Relaxed surfaces of Ba8Ti6O21 (P4/nmm)

Miller indices refer to the conventional cell with roughly a = 5.6 Å, c = 30.4 Å. A slab's termination, or an adsorbate's site, needn't be the most stable one. Unless it was free, the lattice is the bulk crystal's, which may come from another functional.

A (111) slab (48 Ba, 126 O and 36 Ti atoms), relaxed in r2SCAN+rVV10+U with the first 74 atoms held:
210
Lattice="7.9434 0 0 3.9717 30.7201 0 0 0 27.6964" pbc="T T F"
Ba 3.972 14.022 11.838
Ba 7.943 14.644 11.92
Ba 5.958 29.693 11.879
Ba 9.929 29.693 11.879
O 3.972 0.968 12.139
O 7.943 0.968 12.139
O 7.943 17.407 12.28
O 3.972 17.529 12.296
Ba 1.986 2.96 12.399
Ba 5.958 2.96 12.399
Ti 3.972 19.374 12.536
O 5.956 19.454 12.547
O 9.93 19.454 12.547
Ti 7.943 19.481 12.55
O 3.972 4.957 12.66
O 7.943 4.957 12.659
O 7.943 21.406 12.801
O 3.972 21.508 12.814
Ba 1.986 6.932 12.917
Ba 5.958 6.932 12.917
Ti 3.972 23.379 13.058
O 5.957 23.452 13.068
Ti 7.943 23.517 13.076
O 9.93 23.452 13.068
O 3.972 8.955 13.182
O 7.943 8.955 13.179
O 7.943 25.401 13.322
O 3.972 25.491 13.334
Ba 1.986 10.826 13.424
Ba 5.958 10.826 13.424
Ti 3.972 27.366 13.578
O 5.957 27.442 13.588
O 9.93 27.442 13.588
Ti 7.943 27.516 13.598
O 1.986 13.35 13.754
O 5.958 13.35 13.754
O 7.943 29.392 13.842
O 1.986 14.802 13.943
O 5.958 14.802 13.943
O 3.972 29.481 13.854
Ti 7.943 0.636 14.099
O 1.986 0.711 14.108
O 5.957 0.711 14.108
Ti 3.972 0.787 14.118
Ba 5.958 17.326 14.272
Ba 9.929 17.326 14.272
O 3.972 2.661 14.363
O 7.943 2.752 14.374
O 3.972 19.197 14.515
O 7.943 19.197 14.517
Ti 7.943 4.635 14.62
O 1.986 4.7 14.628
O 5.957 4.7 14.628
Ti 3.972 4.773 14.638
Ba 5.958 21.22 14.78
Ba 9.929 21.22 14.78
O 3.972 6.645 14.882
O 7.943 6.746 14.895
O 3.972 23.196 15.037
O 7.943 23.195 15.038
O 1.987 8.699 15.15
O 5.956 8.699 15.15
Ti 7.943 8.672 15.146
Ti 3.972 8.779 15.16
Ba 5.958 25.193 15.298
Ba 9.929 25.193 15.298
O 3.972 10.624 15.401
O 7.943 10.746 15.417
O 3.972 27.185 15.557
O 7.943 27.185 15.558
Ba 7.943 13.508 15.777
Ba 5.958 29.18 15.817
Ba 9.929 29.18 15.817
Ba 3.972 14.131 15.858
Ba 9.903 30.319 8.012
O 4.083 1.571 8.248
O 7.817 1.566 8.245
Ba 7.941 15.476 8.305
O 3.926 18.265 8.386
Ba 1.974 3.312 8.458
Ba 5.958 3.439 8.536
O 7.915 17.985 8.502
O 5.951 20.058 8.595
O 9.807 20.052 8.586
O 3.957 5.511 8.734
O 7.951 5.505 8.728
Ti 7.987 19.891 8.726
Ti 4.06 19.981 8.684
O 3.924 22.113 8.816
O 7.9 22.07 8.864
Ba 1.964 7.372 9.019
Ba 5.977 7.381 9.033
O 5.882 24.044 9.081
O 9.845 24.041 9.082
O 7.941 9.465 9.231
Ti 4.047 23.898 9.193
Ti 8.014 23.862 9.195
O 3.972 9.539 9.263
O 7.899 26.042 9.367
O 3.927 26.062 9.353
O 9.841 28.067 9.401
Ba 1.961 11.31 9.623
Ba 5.98 11.31 9.625
O 5.92 27.99 9.625
Ti 4.065 27.841 9.739
Ti 7.952 27.816 9.736
O 6.251 13.867 9.834
O 9.635 13.869 9.832
O 3.894 29.927 9.776
O 7.952 29.947 9.794
Ti 3.914 1.089 10.014
Ti 7.968 1.097 10.011
O 6.094 15.298 10.123
O 9.788 15.301 10.119
O 5.952 1.204 10.166
O 1.973 1.285 10.154
Ba 5.899 17.833 10.302
Ba 10.01 17.842 10.281
O 3.954 3.284 10.387
O 7.947 3.285 10.388
Ti 3.959 5.125 10.579
Ti 7.955 5.153 10.592
O 5.948 5.251 10.645
O 7.935 19.745 10.563
O 3.973 19.808 10.57
O 1.986 5.257 10.654
Ba 5.978 21.743 10.791
Ba 9.936 21.738 10.777
O 7.942 7.246 10.904
O 3.968 7.288 10.893
Ti 3.969 9.14 11.115
Ti 7.944 9.199 11.137
O 3.964 23.743 11.054
O 7.936 23.722 11.058
O 2.001 9.221 11.185
O 5.94 9.219 11.184
Ba 5.969 25.671 11.302
Ba 9.938 25.685 11.28
O 7.942 11.142 11.396
O 3.971 11.419 11.394
O 3.943 27.713 11.575
O 7.97 27.688 11.575
O 4.001 0.44 16.122
O 7.917 0.464 16.121
O 3.973 16.733 16.302
O 7.945 17.01 16.301
Ba 1.974 2.482 16.395
Ba 5.949 2.468 16.416
O 5.942 18.932 16.512
O 9.947 18.934 16.512
O 3.979 4.409 16.642
O 7.951 4.43 16.638
Ti 3.974 19.013 16.581
Ti 7.943 18.953 16.559
O 3.976 20.865 16.803
O 7.945 20.906 16.792
Ba 1.965 6.409 16.906
Ba 5.951 6.414 16.919
O 5.957 22.896 17.043
O 3.97 8.345 17.126
O 7.952 8.408 17.133
O 9.939 22.901 17.051
Ti 3.984 23.028 17.117
Ti 7.932 23 17.104
O 3.99 24.869 17.309
O 7.94 24.868 17.309
Ba 2.044 10.319 17.394
Ba 5.877 10.311 17.415
O 5.971 26.867 17.542
O 9.935 26.948 17.531
O 1.849 12.855 17.574
O 6.099 12.852 17.577
Ti 4.029 27.064 17.683
Ti 7.918 27.056 17.686
O 6.252 14.284 17.864
O 9.636 14.286 17.863
O 3.963 28.926 17.903
O 8.021 28.946 17.92
Ti 3.878 0.311 17.957
Ti 7.934 0.336 17.96
O 2.024 0.163 18.071
Ba 5.982 16.843 18.073
Ba 9.907 16.843 18.072
O 6.046 0.086 18.295
O 4.016 2.09 18.344
O 7.988 2.111 18.329
O 3.972 18.613 18.433
Ti 3.897 4.255 18.503
Ti 7.873 4.29 18.501
O 7.946 18.688 18.466
O 2.062 4.109 18.615
O 6.042 4.112 18.614
Ba 5.98 20.781 18.677
Ba 9.91 20.772 18.663
O 7.987 6.082 18.832
O 4.02 6.039 18.88
Ti 3.884 8.171 19.013
Ti 7.9 8.262 18.97
O 3.986 22.642 18.962
O 7.936 22.648 18.968
O 1.993 8.094 19.102
O 6.08 8.101 19.111
O 7.971 10.168 19.195
Ba 9.929 24.714 19.16
Ba 5.97 24.84 19.238
O 4.017 9.887 19.311
Ba 7.945 12.677 19.391
O 3.861 26.582 19.448
O 8.069 26.587 19.451
Ba 9.956 28.554 19.684

A (111) slab (48 Ba, 126 O and 36 Ti atoms), relaxed in r2SCAN+rVV10+U with the first 76 atoms held:
210
Lattice="7.9434 0 0 3.9717 30.7201 0 0 0 27.6036" pbc="T T F"
O 1.986 13.864 11.738
O 5.958 13.864 11.738
O 3.972 29.906 11.827
O 7.943 29.994 11.838
O 1.986 15.316 11.927
O 5.958 15.316 11.927
Ti 3.972 1.15 12.083
O 1.986 1.224 12.093
O 5.958 1.224 12.093
Ti 7.943 1.3 12.103
O 7.943 3.175 12.347
Ba 5.958 17.84 12.256
Ba 9.929 17.84 12.256
O 3.972 3.265 12.359
O 3.972 19.711 12.501
O 7.943 19.711 12.499
Ti 3.972 5.149 12.604
O 1.985 5.214 12.613
O 5.958 5.214 12.613
Ti 7.943 5.287 12.622
Ba 5.958 21.734 12.764
Ba 9.929 21.734 12.764
O 7.943 7.158 12.866
O 3.972 7.26 12.88
O 3.972 23.709 13.022
O 7.943 23.709 13.021
O 1.985 9.212 13.134
Ti 3.972 9.185 13.131
O 5.959 9.212 13.134
Ti 7.943 9.293 13.145
Ba 5.958 25.706 13.282
Ba 9.929 25.706 13.282
O 7.943 11.138 13.385
O 3.972 11.259 13.401
O 3.972 27.698 13.542
O 7.943 27.699 13.541
Ba 3.972 14.022 13.761
Ba 7.943 14.644 13.842
Ba 5.958 29.693 13.802
Ba 9.929 29.693 13.802
O 3.972 0.968 14.062
O 7.943 0.968 14.062
O 7.943 17.407 14.203
O 3.972 17.529 14.218
Ba 1.986 2.96 14.322
Ba 5.958 2.96 14.322
Ti 3.972 19.374 14.459
O 5.956 19.454 14.469
Ti 7.943 19.481 14.473
O 9.93 19.454 14.469
O 3.972 4.957 14.583
O 7.943 4.957 14.581
O 7.943 21.406 14.724
O 3.972 21.508 14.737
Ba 1.986 6.932 14.84
Ba 5.958 6.932 14.84
Ti 3.972 23.379 14.981
O 5.957 23.452 14.991
Ti 7.943 23.517 14.999
O 9.93 23.452 14.991
O 3.972 8.955 15.104
O 7.943 8.955 15.102
O 7.943 25.401 15.245
Ba 1.986 10.826 15.347
Ba 5.958 10.826 15.347
O 3.972 25.491 15.257
Ti 3.972 27.366 15.501
O 5.957 27.442 15.511
O 9.93 27.442 15.511
Ti 7.943 27.516 15.521
O 1.986 13.35 15.676
O 5.958 13.35 15.676
O 7.943 29.392 15.765
O 3.972 29.481 15.777
O 1.986 14.802 15.866
O 5.958 14.802 15.866
O 7.943 0.062 7.813
O 2.14 1.73 8.02
O 5.804 1.73 8.02
Ti 7.943 1.733 8.188
Ti 3.972 2.102 8.291
O 7.943 3.848 8.318
O 3.972 3.867 8.431
Ba 5.957 18.253 8.405
Ba 9.93 18.253 8.405
O 1.995 5.764 8.642
O 5.948 5.764 8.642
O 3.972 20.257 8.56
O 7.943 20.257 8.563
Ti 7.943 5.714 8.746
O 5.964 15.864 8.692
O 9.923 15.864 8.692
Ti 3.972 5.866 8.801
O 7.943 7.645 8.809
O 3.972 7.683 8.841
Ba 5.95 22.228 8.867
Ba 9.937 22.228 8.867
O 1.988 9.616 9.133
O 5.955 9.616 9.133
O 3.972 24.24 9.087
O 7.943 24.24 9.086
Ti 7.943 9.714 9.274
Ti 3.972 9.761 9.288
O 7.943 11.489 9.448
Ba 5.942 26.211 9.385
Ba 9.945 26.211 9.385
O 3.972 11.527 9.462
O 7.943 28.24 9.624
Ba 7.943 14.868 9.747
O 3.972 28.125 9.654
Ba 5.887 30.142 9.736
Ba 10 30.142 9.736
Ba 3.972 14.923 9.779
O 3.972 1.503 10.053
O 7.943 1.539 10.051
O 3.972 18.076 10.22
O 7.943 18.076 10.224
Ba 1.95 3.516 10.365
Ba 5.994 3.516 10.365
Ti 7.943 19.945 10.428
Ti 3.972 19.959 10.43
O 5.959 20.031 10.502
O 9.928 20.031 10.502
O 3.972 5.529 10.617
O 7.943 5.464 10.599
O 3.972 22.022 10.74
O 7.943 22.033 10.738
Ba 1.974 7.48 10.887
Ba 5.969 7.48 10.887
Ti 7.943 23.95 10.939
Ti 3.972 23.985 10.956
O 5.963 23.992 11
O 9.924 23.992 11
O 3.972 9.425 11.125
O 7.943 9.389 11.124
Ba 1.981 11.402 11.345
Ba 5.962 11.402 11.345
O 3.972 25.942 11.288
O 7.943 25.997 11.253
O 5.969 27.943 11.537
Ti 7.943 27.929 11.465
O 9.918 27.943 11.537
Ti 3.972 27.985 11.507
O 1.998 0.723 16.067
Ti 3.972 0.737 16.139
O 5.946 0.723 16.067
Ti 7.943 0.681 16.097
O 7.943 2.724 16.316
Ba 5.953 17.264 16.258
Ba 9.934 17.264 16.258
O 3.972 2.67 16.351
O 7.943 19.242 16.479
O 3.972 19.277 16.479
O 1.991 4.674 16.603
O 5.952 4.674 16.603
Ti 7.943 4.681 16.647
Ti 3.972 4.716 16.665
Ba 5.946 21.186 16.717
Ba 9.941 21.186 16.717
O 3.972 6.633 16.865
O 7.943 6.644 16.863
O 7.943 23.137 16.987
O 3.972 23.203 17.004
O 1.987 8.635 17.102
O 5.956 8.635 17.102
Ti 3.972 8.721 17.176
Ti 7.943 8.707 17.173
Ba 5.921 25.15 17.239
Ba 9.965 25.15 17.239
O 3.972 10.59 17.38
O 7.943 10.591 17.384
O 3.972 27.128 17.553
O 7.943 27.163 17.55
Ba 7.943 13.744 17.825
O 7.943 0.541 17.949
Ba 3.972 13.798 17.857
Ba 5.887 29.244 17.868
Ba 10 29.244 17.868
O 3.972 0.426 17.979
O 7.943 17.139 18.142
Ba 1.97 2.455 18.219
Ba 5.974 2.455 18.219
O 3.972 17.178 18.155
Ti 7.943 18.905 18.315
Ti 3.972 18.952 18.329
O 3.972 4.426 18.518
O 7.943 4.426 18.517
O 5.96 19.05 18.47
O 9.927 19.05 18.47
Ba 1.979 6.439 18.736
Ba 5.965 6.439 18.736
O 3.972 21.022 18.794
O 7.943 20.984 18.762
Ti 7.943 22.801 18.803
O 1.992 12.802 18.912
O 5.951 12.802 18.912
Ti 3.972 22.953 18.858
O 3.972 8.409 19.041
O 7.943 8.409 19.043
O 5.967 22.902 18.962
O 9.92 22.902 18.962
Ba 1.985 10.414 19.199
Ba 5.958 10.414 19.199
O 7.943 24.8 19.173
O 3.972 24.818 19.286
Ti 7.943 26.564 19.313
Ti 3.972 26.933 19.415
O 6.112 26.936 19.583
O 9.775 26.936 19.583
O 3.972 28.604 19.79

A (216) slab (80 Ba, 210 O and 60 Ti atoms), relaxed in r2SCAN+rVV10+U with the first 172 atoms held:
350
Lattice="12.5597 0 0 -5.0239 33.9868 0 0 0 29.8277" pbc="T T F"
O 0.001 13.764 12.238
O 6.28 13.763 12.237
Ba 0.628 23.674 12.239
Ti 6.908 9.39 12.299
O -0.628 32.02 12.314
Ba 5.652 32.084 12.282
O 1.256 4.881 12.429
O 7.536 4.881 12.429
Ba 3.14 20.461 12.427
O 9.42 20.51 12.403
O 6.908 23.299 12.424
O 10.676 11.724 12.546
Ti 8.164 0.373 12.557
Ba 4.396 11.68 12.568
O -2.513 29.976 12.623
O 3.768 29.977 12.625
O 1.256 18.491 12.7
O 7.537 18.491 12.701
Ba 5.652 2.802 12.757
O 11.932 2.758 12.779
Ti 1.884 14.108 12.768
O 2.512 9.601 12.896
O 8.792 9.6 12.896
O -1.884 25.169 12.901
Ba 1.884 28.007 12.898
O 8.164 27.958 12.922
Ti 3.14 5.091 13.025
Ba -0.628 16.384 13.043
O 5.652 16.448 13.011
O 3.768 0.718 13.088
O 10.047 0.718 13.087
Ba 4.396 24.794 13.086
Ba 0.628 7.519 13.225
O 6.908 7.479 13.245
Ti 9.42 18.843 13.228
Ti -0.628 30.279 13.175
O 3.767 14.32 13.363
O 10.048 14.321 13.364
Ba -3.14 32.641 13.408
O 3.14 32.669 13.394
Ti 10.676 9.812 13.492
O 0.628 21.177 13.474
O -1.884 23.856 13.55
Ti 11.932 1.055 13.621
O 5.024 5.438 13.554
O 11.304 5.438 13.555
Ba 6.908 21.018 13.553
O 1.884 12.199 13.713
Ba 8.164 12.236 13.694
O 1.257 30.534 13.75
O 7.536 30.533 13.749
O -1.257 19.048 13.827
O 5.024 19.049 13.828
O 3.14 3.396 13.864
Ba 9.42 3.359 13.882
O 0 10.157 14.022
O 6.28 10.157 14.022
Ti 5.652 14.54 13.955
O 1.884 25.725 14.026
Ba 5.652 28.564 14.023
Ti 6.908 5.783 14.084
O -0.628 28.405 14.102
O 1.257 1.275 14.213
O 7.536 1.274 14.212
Ba 3.14 16.941 14.169
O 9.42 16.913 14.183
O 10.676 8.116 14.331
Ti 3.14 30.739 14.348
Ba 4.396 8.076 14.351
Ti 0.628 19.302 14.402
O 1.256 14.877 14.489
O 7.536 14.877 14.489
Ba 8.164 24.788 14.49
Ba 0.628 33.198 14.533
Ti 1.884 10.504 14.551
O 6.908 33.134 14.565
O 2.512 5.994 14.68
O 8.792 5.995 14.68
Ba -1.884 21.575 14.679
O 4.396 21.624 14.654
O 1.884 24.413 14.676
Ti 3.14 1.487 14.808
Ba -0.628 12.793 14.82
O 5.652 12.837 14.798
O -1.256 31.091 14.876
O 5.023 31.09 14.875
Ba 0.628 3.915 15.008
O 6.908 3.871 15.03
Ti 9.42 15.222 15.019
O 2.513 19.605 14.953
O 8.792 19.605 14.952
O 3.768 10.714 15.147
O 10.048 10.714 15.148
Ba -3.14 29.121 15.149
O 5.652 26.282 15.152
O 3.14 29.072 15.173
O 5.023 1.831 15.338
O 11.304 1.832 15.339
Ti 10.676 6.205 15.277
Ba 6.908 17.498 15.294
O 0.628 17.562 15.263
Ba -0.628 25.908 15.337
Ti 6.908 31.393 15.426
O 1.884 8.593 15.497
Ba 8.164 8.633 15.477
Ti 4.396 19.956 15.479
O -1.257 15.434 15.615
O 5.024 15.435 15.615
O -1.884 33.783 15.645
Ti 5.652 10.926 15.744
O 8.164 22.291 15.726
Ba 4.396 33.755 15.659
O 0 6.552 15.806
O 6.28 6.552 15.806
Ba 1.884 22.132 15.804
O 5.652 24.97 15.801
Ti 6.908 2.169 15.872
Ba 3.14 13.35 15.945
O 9.42 13.313 15.964
O -3.767 31.648 16.001
O 2.512 31.647 16
Ba 4.396 4.472 16.134
O 10.676 4.51 16.115
O 0 20.163 16.079
O 6.279 20.162 16.078
Ti 0.628 15.654 16.207
Ti 1.884 6.897 16.335
O 1.256 11.271 16.273
O 7.536 11.271 16.273
O -3.14 26.839 16.278
Ba 0.628 29.678 16.275
O 4.396 18.027 16.434
Ba -1.884 18.055 16.42
O 6.908 29.519 16.354
O 2.512 2.388 16.464
O 8.792 2.389 16.464
Ba -0.628 9.19 16.602
O 5.652 9.23 16.583
Ti -1.884 31.853 16.6
O 2.512 15.991 16.741
O 8.792 15.991 16.74
Ti 8.164 20.416 16.653
Ba 3.14 25.902 16.742
Ba 0.628 0.325 16.785
O 6.908 0.261 16.816
Ti 9.42 11.618 16.802
O 3.768 7.109 16.932
O 10.048 7.108 16.931
O -0.628 22.738 16.906
Ba 5.652 22.689 16.93
O -3.14 25.527 16.927
O 0.628 13.951 17.049
Ti 10.676 2.601 17.06
Ba 6.908 13.907 17.071
O -0.001 32.204 17.126
O 6.279 32.205 17.128
O -2.511 20.719 17.204
O 3.768 20.719 17.203
O 1.884 4.985 17.281
Ba 8.164 5.029 17.26
Ti 4.396 16.336 17.271
O -1.256 11.828 17.399
O 5.024 11.828 17.399
O 0.628 27.396 17.404
O -1.884 30.186 17.425
Ba 4.396 30.235 17.401
Ti 5.652 7.319 17.528
Ba 1.884 18.612 17.546
O 8.164 18.676 17.514
O -0.001 2.945 17.59
O 6.28 2.946 17.591
Ba 6.908 27.022 17.589
O 6.879 18.161 8.015
O 5.31 16.076 8.253
O 4.6 5.13 8.819
Ba 4.235 18.41 8.762
Ti 6.943 16.58 8.85
O 11.118 8.791 8.996
O 2.809 3.194 9.122
O -1.958 18.817 9.207
O 7.307 33.84 9.2
O 8.899 16.668 9.297
Ba 6.933 0.925 9.452
O 2.488 16.679 9.456
Ti 4.418 3.593 9.647
Ba 2.09 5.763 9.558
O 3.704 7.848 9.631
Ti 3.45 12.124 9.552
Ba 0.496 14.837 9.634
O 7.726 22.049 9.621
O 6.975 14.576 9.702
O 6.796 3.656 9.775
O 5.101 12.584 9.839
Ba 8.124 19.535 9.902
O 3.424 29.578 9.898
O 0.143 32.93 9.858
Ti -1.998 17.255 10.007
O -1.117 12.598 10.075
O 2.022 19.357 10.141
Ba -1.721 30.971 10.103
Ba 9.42 10.451 10.235
O 3.133 10.579 10.214
Ba 5.496 22.468 10.199
O -0.005 3.653 10.334
Ti -0.524 8.136 10.294
Ba 10.818 1.641 10.424
O -0.041 17.251 10.42
O 4.699 1.636 10.463
O 1.233 8.555 10.527
O 6.332 17.32 10.481
O -3.629 28.734 10.497
Ti -4.273 33.242 10.477
Ba 5.731 6.624 10.641
Ti 6.961 13.048 10.689
O 2.493 13.181 10.661
O -1.817 15.233 10.735
Ba 4.422 15.351 10.715
O -0.833 22.567 10.724
O -2.455 33.587 10.666
O 7.619 8.485 10.848
Ti 1.832 17.718 10.824
Ba 7.045 26.927 10.781
O -0.641 6.352 10.855
O 3.235 24.16 10.941
O 3.72 33.659 10.874
Ti 8.135 3.897 10.985
O 9.912 4.315 11.002
O 8.775 13.078 11.022
O -4.338 31.468 11.023
Ti 3.231 8.607 11.122
Ba -0.509 20.069 11.1
Ba -3.146 23.015 11.064
Ba 1.93 31.49 11.134
O 5.595 19.992 11.209
Ti 4.472 29.045 11.151
O 3.901 4.297 11.339
O 6.292 29.421 11.306
Ti -0.537 33.919 11.264
O 6.922 11.153 11.413
Ba 1.983 2.296 11.502
Ba 0.602 11.117 11.467
Ti -1.853 13.423 11.49
O -0.056 29.389 11.549
O 8.205 2.205 11.589
O 3.814 17.872 11.559
Ti -0.523 4.606 11.704
O -1.3 9.043 11.736
O -2.54 17.875 11.652
O 3.239 22.931 11.721
O 4.454 27.292 11.73
O 5.005 9.016 11.82
O 6.96 24.648 11.84
O -0.021 0.149 11.917
O 1.891 15.68 11.911
Ba 8.215 15.85 11.928
Ba -1.845 27.506 11.896
O 6.305 0.165 11.985
Ti -4.311 29.643 11.964
O 3.092 6.914 12.06
Ba 9.402 6.97 12.129
Ti 5.629 18.226 12.079
Ba 3.158 9.739 17.699
Ti 1.907 32.47 17.748
O 9.468 9.795 17.768
O 6.255 16.544 17.843
Ba 4.345 0.859 17.899
O 10.669 1.029 17.917
O 0.021 16.56 17.911
Ti -0.713 21.053 17.864
Ba -3.179 23.19 17.932
O 7.555 7.693 18.008
O 0.576 26.048 17.988
O 1.3 7.666 18.092
Ti 0.523 12.103 18.123
O 3.082 23.404 18.097
O 4.297 27.765 18.107
O 4.354 14.504 18.239
O -2.483 32.82 18.176
Ti 1.853 3.286 18.338
Ba -1.983 14.413 18.326
O 7.591 21.307 18.278
O 3.722 32.823 18.268
Ba -0.602 5.592 18.361
O 5.638 5.556 18.415
O 8.658 12.412 18.489
O 1.244 21.274 18.522
Ti 8.073 16.776 18.564
O 1.941 30.704 18.618
Ti 9.329 8.102 18.705
Ba 5.606 19.205 18.694
Ti 3.064 21.651 18.677
Ba -4.515 30.626 18.728
O 3.784 3.631 18.806
O 2.648 12.394 18.826
Ti 4.424 12.812 18.843
O -0.686 19.228 18.804
Ba -1.878 27.681 18.764
O 4.301 26.536 18.887
O 4.941 8.224 18.98
O 0.641 10.357 18.972
O 3.816 17.037 18.954
Ba 0.491 23.769 19.047
Ti 5.703 32.978 19.004
Ba 8.138 1.358 19.113
O 1.817 1.476 19.093
Ti 5.599 3.661 19.139
O 8.369 28.128 19.104
O 10.067 3.528 19.167
Ba 6.829 10.085 19.187
O 9.991 17.108 19.161
O 11.327 8.154 19.3
O -1.395 21.962 19.331
O 1.204 33.376 19.346
Ba 1.742 15.068 19.404
O 7.861 15.073 19.364
Ti -0.751 17.454 19.351
O 7.577 33.444 19.407
Ti 0.524 8.573 19.534
O 0.005 13.056 19.494
O 9.426 6.13 19.614
Ba 3.14 6.258 19.592
Ba 2.039 28.227 19.629
Ba 9.257 19.724 19.725
O 5.514 31.339 19.687
O 1.117 4.111 19.753
Ti -3.026 33.441 19.821
O 4.111 21.117 19.93
Ba -0.588 31.161 19.926
O 7.459 4.124 19.988
O 7.393 17.766 19.969
O 5.585 2.132 20.126
O 5.763 13.053 20.053
Ba 12.064 1.872 20.193
O 8.856 8.861 20.197
Ti 8.141 13.116 20.181
O -0.19 28.647 20.207
Ti 9.11 4.584 20.276
Ba 10.47 10.946 20.269
O 10.072 0.03 20.372
Ba 5.626 15.784 20.376
O 3.661 0.041 20.531
O 0.229 16.855 20.628
O -3.066 31.878 20.621
O 9.751 13.515 20.706
O 1.442 7.918 20.832
Ti 5.617 0.129 20.977
O 7.959 11.578 21.009
Ba 3.3 32.285 21.066
O 7.25 0.633 21.575
O 0.657 32.535 21.812

A (110) slab (48 Ba, 126 O and 36 Ti atoms), relaxed in r2SCAN+rVV10+U with the first 70 atoms held:
210
Lattice="7.9434 0 0 0 30.4623 0 0 0 25.7304" pbc="T T F"
O 3.972 0.045 11.872
Ti 3.972 1.936 11.872
O 1.986 2.012 11.872
O 5.958 2.012 11.872
Ti 0 2.088 11.872
O 0 3.978 11.872
O 3.972 4.07 11.872
O 1.985 6.035 11.872
Ti 3.972 5.969 11.872
O 5.958 6.035 11.872
Ti 0 6.108 11.872
O 0 7.995 11.872
O 3.972 8.098 11.872
Ti 3.972 10.04 11.872
Ti 0 10.148 11.872
O 1.985 10.067 11.872
O 5.959 10.067 11.872
O 0 12.009 11.872
O 3.972 12.131 11.872
Ba 3.972 14.917 11.872
Ba 0 15.545 11.872
O 0 18.331 11.872
O 3.972 18.454 11.872
Ti 3.972 20.314 11.872
Ti 0 20.423 11.872
O 1.987 20.395 11.872
O 5.956 20.395 11.872
O 0 22.364 11.872
O 3.972 22.467 11.872
O 1.986 24.427 11.872
Ti 3.972 24.354 11.872
O 5.957 24.427 11.872
Ti 0 24.493 11.872
O 0 26.393 11.872
O 3.972 26.484 11.872
Ti 3.972 28.375 11.872
Ti 0 28.526 11.872
O 1.986 28.451 11.872
O 5.957 28.451 11.872
O 0 30.418 11.872
Ba 1.986 0 13.858
Ba 5.958 0 13.858
O 0 2.012 13.857
O 3.972 2.012 13.858
Ba 1.986 4.02 13.858
Ba 5.958 4.02 13.858
O 0 6.035 13.857
O 3.972 6.035 13.858
Ba 1.986 8.027 13.858
Ba 5.958 8.027 13.858
O 0 10.067 13.856
O 3.972 10.067 13.859
Ba 1.986 11.954 13.858
Ba 5.958 11.954 13.858
O 1.986 14.499 13.858
O 5.958 14.499 13.858
O 1.986 15.963 13.858
O 5.958 15.963 13.858
Ba 1.986 18.509 13.858
Ba 5.958 18.509 13.858
O 0 20.395 13.859
O 3.972 20.395 13.856
Ba 1.986 22.436 13.858
Ba 5.958 22.436 13.858
O 0 24.427 13.858
O 3.972 24.427 13.857
Ba 1.986 26.442 13.858
Ba 5.958 26.442 13.858
O 0 28.451 13.858
O 3.972 28.451 13.857
O 0 0.078 7.878
O 1.987 2.007 7.876
O 5.957 2.007 7.876
O 3.972 3.937 7.873
O 0 4.09 7.88
O 1.983 6.017 7.875
O 5.96 6.017 7.875
O 3.972 7.933 7.855
O 0 8.113 7.896
O 1.963 10.043 7.875
O 5.981 10.043 7.875
O 3.972 11.886 7.937
O 0 18.576 7.937
O 2.009 20.419 7.875
O 5.935 20.419 7.875
O 3.972 22.349 7.896
O 0 22.529 7.855
O 1.989 24.445 7.875
O 5.955 24.445 7.875
O 3.972 26.372 7.88
O 0 26.526 7.873
O 1.985 28.455 7.876
O 5.958 28.455 7.876
O 3.972 30.384 7.878
Ti 0 1.885 7.984
Ti 3.972 2.128 7.983
Ti 0 5.895 7.986
Ti 3.972 6.128 7.979
Ti 0 9.918 8.01
Ti 3.972 10.125 7.974
Ti 0 20.337 7.974
Ti 3.972 20.544 8.01
Ti 0 24.334 7.979
Ti 3.972 24.567 7.986
Ti 0 28.334 7.983
Ti 3.972 28.578 7.984
O 0 12.247 8.125
Ba 0 14.523 8.079
Ba 3.972 15.939 8.079
O 3.972 18.215 8.125
Ba 1.986 0 9.789
Ba 5.958 0 9.789
Ba 1.987 4.014 9.792
Ba 5.956 4.014 9.792
Ba 1.991 8.011 9.801
Ba 5.952 8.011 9.801
Ba 2.013 11.933 9.812
Ba 5.93 11.933 9.812
Ba 1.958 18.53 9.812
Ba 5.985 18.53 9.812
Ba 1.98 22.451 9.801
Ba 5.963 22.451 9.801
Ba 1.985 26.449 9.792
Ba 5.959 26.449 9.792
O 0 2 9.858
O 3.972 2.017 9.856
O 0 6.012 9.859
O 3.972 6.03 9.853
O 0 10.01 9.883
O 3.972 10.007 9.862
O 1.985 14.498 9.914
O 5.959 14.498 9.914
O 1.987 15.965 9.914
O 5.957 15.965 9.914
O 0 20.455 9.862
O 3.972 20.452 9.883
O 0 24.432 9.853
O 3.972 24.45 9.859
O 0 28.445 9.856
O 3.972 28.462 9.858
Ba 0 15.206 15.846
Ba 3.972 15.256 15.846
O 0 -0.001 15.897
O 3.972 0.001 15.897
Ti 0 2.012 15.912
O 1.986 2.007 15.893
Ti 3.972 2.01 15.911
O 5.958 2.007 15.893
O 0 4.011 15.899
O 3.972 4.013 15.898
Ti 0 6.035 15.914
O 1.986 6.02 15.895
Ti 3.972 6.033 15.913
O 5.958 6.02 15.895
O 0 8.019 15.91
O 3.972 8.019 15.909
O 1.985 10.027 15.882
O 5.958 10.027 15.882
Ti 0 10.079 15.914
Ti 3.972 10.078 15.911
O 0 12.021 15.925
O 3.972 12.017 15.92
O 0 18.445 15.92
O 3.972 18.441 15.925
Ti 0 20.385 15.911
O 1.986 20.435 15.882
Ti 3.972 20.383 15.914
O 5.957 20.435 15.882
O 0 22.443 15.909
O 3.972 22.443 15.91
Ti 0 24.429 15.913
O 1.986 24.442 15.895
Ti 3.972 24.427 15.914
O 5.957 24.442 15.895
O 0 26.449 15.898
O 3.972 26.451 15.899
Ti 0 28.452 15.911
O 1.986 28.455 15.893
Ti 3.972 28.45 15.912
O 5.957 28.455 15.893
O 1.991 14.498 17.454
O 5.952 14.498 17.454
O 1.98 15.964 17.454
O 5.963 15.964 17.454
Ba 1.989 12 17.687
Ba 5.954 12 17.687
Ba 1.983 18.463 17.687
Ba 5.961 18.463 17.687
Ba 1.986 0 17.766
Ba 5.958 0 17.766
O 0 2.006 17.812
O 3.972 2.008 17.812
Ba 1.986 4.012 17.767
Ba 5.957 4.012 17.767
O 0 6.021 17.817
O 3.972 6.022 17.817
Ba 1.987 8.016 17.765
Ba 5.957 8.016 17.765
O 0 10.066 17.831
O 3.972 10.066 17.831
O 0 20.397 17.831
O 3.972 20.397 17.831
Ba 1.985 22.447 17.765
Ba 5.958 22.447 17.765
O 0 24.44 17.817
O 3.972 24.441 17.817
Ba 1.985 26.45 17.767
Ba 5.958 26.45 17.767
O 0 28.455 17.812
O 3.972 28.456 17.812
